Relaxed structures: Mn3Pt2

A uniaxial stress strained Mn3Pt2 along [100]. Positive strain is tensile. The atoms and the rest of the lattice relaxed, so that the only stress is the imposed one.

Mn3Pt2 (P4/mmm), -2% uniaxial strain along [100], spin-polarized, not the ground state, relaxed in PBEsol (doubtful):
{"group": "Pmmm", "cell": {"a": 2.757, "b": 2.791, "c": 17.547}, "sites": [["Mn", "1a", 0, 0, 0], ["Mn", "1h", 0.5, 0.5, 0.5], ["Mn", "2q", 0, 0, 0.2084], ["Mn", "2q", 0, 0, 0.4159], ["Pt", "2t", 0.5, 0.5, 0.1037], ["Pt", "2t", 0.5, 0.5, 0.3136]]}

Mn3Pt2 (P4/mmm), -2% uniaxial strain along [100], spin-polarized, not the ground state, relaxed in r2SCAN (doubtful):
{"group": "Pmmm", "cell": {"a": 2.917, "b": 2.97, "c": 17.312}, "sites": [["Mn", "1a", 0, 0, 0], ["Mn", "1h", 0.5, 0.5, 0.5], ["Mn", "2q", 0, 0, 0.1991], ["Mn", "2q", 0, 0, 0.3957], ["Pt", "2t", 0.5, 0.5, 0.1002], ["Pt", "2t", 0.5, 0.5, 0.298]]}

Mn3Pt2 (P4/mmm), -1% uniaxial strain along [100], spin-polarized, not the ground state, relaxed in PBEsol (doubtful):
{"group": "Pmmm", "cell": {"a": 2.785, "b": 2.806, "c": 17.344}, "sites": [["Mn", "1a", 0, 0, 0], ["Mn", "1h", 0.5, 0.5, 0.5], ["Mn", "2q", 0, 0, 0.2088], ["Mn", "2q", 0, 0, 0.4161], ["Pt", "2t", 0.5, 0.5, 0.1038], ["Pt", "2t", 0.5, 0.5, 0.3142]]}

Mn3Pt2 (P4/mmm), -1% uniaxial strain along [100], spin-polarized, not the ground state, relaxed in r2SCAN (doubtful):
{"group": "Pmmm", "cell": {"a": 2.947, "b": 2.975, "c": 17.149}, "sites": [["Mn", "1a", 0, 0, 0], ["Mn", "1h", 0.5, 0.5, 0.5], ["Mn", "2q", 0, 0, 0.1994], ["Mn", "2q", 0, 0, 0.3961], ["Pt", "2t", 0.5, 0.5, 0.1004], ["Pt", "2t", 0.5, 0.5, 0.2984]]}

Mn3Pt2 (P4/mmm), +1% uniaxial strain along [100], spin-polarized, not the ground state, relaxed in PBEsol (doubtful):
{"group": "Pmmm", "cell": {"a": 2.816, "b": 2.841, "c": 17.08}, "sites": [["Mn", "1a", 0, 0, 0], ["Mn", "1h", 0.5, 0.5, 0.5], ["Mn", "2q", 0, 0, 0.2089], ["Mn", "2q", 0, 0, 0.4161], ["Pt", "2t", 0.5, 0.5, 0.1039], ["Pt", "2t", 0.5, 0.5, 0.3145]]}

Mn3Pt2 (P4/mmm), +1% uniaxial strain along [100], spin-polarized, not the ground state, relaxed in r2SCAN (doubtful):
{"group": "Pmmm", "cell": {"a": 2.978, "b": 3.006, "c": 16.88}, "sites": [["Mn", "1a", 0, 0, 0], ["Mn", "1h", 0.5, 0.5, 0.5], ["Mn", "2q", 0, 0, 0.1999], ["Mn", "2q", 0, 0, 0.3969], ["Pt", "2t", 0.5, 0.5, 0.1007], ["Pt", "2t", 0.5, 0.5, 0.2991]]}

Mn3Pt2 (P4/mmm), +2% uniaxial strain along [100], spin-polarized, not the ground state, relaxed in PBEsol (doubtful):
{"group": "Pmmm", "cell": {"a": 2.82, "b": 2.869, "c": 16.959}, "sites": [["Mn", "1a", 0, 0, 0], ["Mn", "1h", 0.5, 0.5, 0.5], ["Mn", "2q", 0, 0, 0.2089], ["Mn", "2q", 0, 0, 0.4159], ["Pt", "2t", 0.5, 0.5, 0.104], ["Pt", "2t", 0.5, 0.5, 0.3145]]}

Mn3Pt2 (P4/mmm), +2% uniaxial strain along [100], spin-polarized, not the ground state, relaxed in r2SCAN (doubtful):
{"group": "Pmmm", "cell": {"a": 2.98, "b": 3.036, "c": 16.741}, "sites": [["Mn", "1a", 0, 0, 0], ["Mn", "1h", 0.5, 0.5, 0.5], ["Mn", "2q", 0, 0, 0.2001], ["Mn", "2q", 0, 0, 0.3972], ["Pt", "2t", 0.5, 0.5, 0.1008], ["Pt", "2t", 0.5, 0.5, 0.2994]]}

Mn3Pt2 (P4/mmm), +2% uniaxial strain along [100], other dimensions held, spin-polarized, not the ground state, relaxed in PBEsol (doubtful):
{"group": "Pmmm", "cell": {"a": 2.813, "b": 2.869, "c": 17.199}, "sites": [["Mn", "1a", 0, 0, 0], ["Mn", "1h", 0.5, 0.5, 0.5], ["Mn", "2q", 0, 0, 0.2084], ["Mn", "2q", 0, 0, 0.4153], ["Pt", "2t", 0.5, 0.5, 0.1038], ["Pt", "2t", 0.5, 0.5, 0.3139]]}

Mn3Pt2 (P4/mmm), +2% uniaxial strain along [100], other dimensions held, spin-polarized, not the ground state, relaxed in r2SCAN (doubtful):
{"group": "Pmmm", "cell": {"a": 2.976, "b": 3.036, "c": 16.404}, "sites": [["Mn", "1a", 0, 0, 0], ["Mn", "1h", 0.5, 0.5, 0.5], ["Mn", "2q", 0, 0, 0.2011], ["Mn", "2q", 0, 0, 0.3991], ["Pt", "2t", 0.5, 0.5, 0.1012], ["Pt", "2t", 0.5, 0.5, 0.3008]]}
